Relaxed crystal structures

SrBiO2Br (Cmcm), relaxed in PBE:
{"group": "Cmcm", "cell": {"a": 5.849, "b": 13.188, "c": 5.73}, "sites": [["Sr", "4c", 0, 0.1007, 0.25], ["Bi", "4c", 0, 0.4225, 0.25], ["O", "8e", 0.2662, 0, 0], ["Br", "4c", 0, 0.7562, 0.25]]}

YBi2O4Br (P4/mmm), relaxed in PBE:
{"group": "P4/mmm", "cell": {"a": 3.913, "c": 9.367}, "sites": [["Y", "1a", 0, 0, 0], ["Bi", "2h", 0.5, 0.5, 0.267], ["O", "4i", 0, 0.5, 0.1476], ["Br", "1b", 0, 0, 0.5]]}
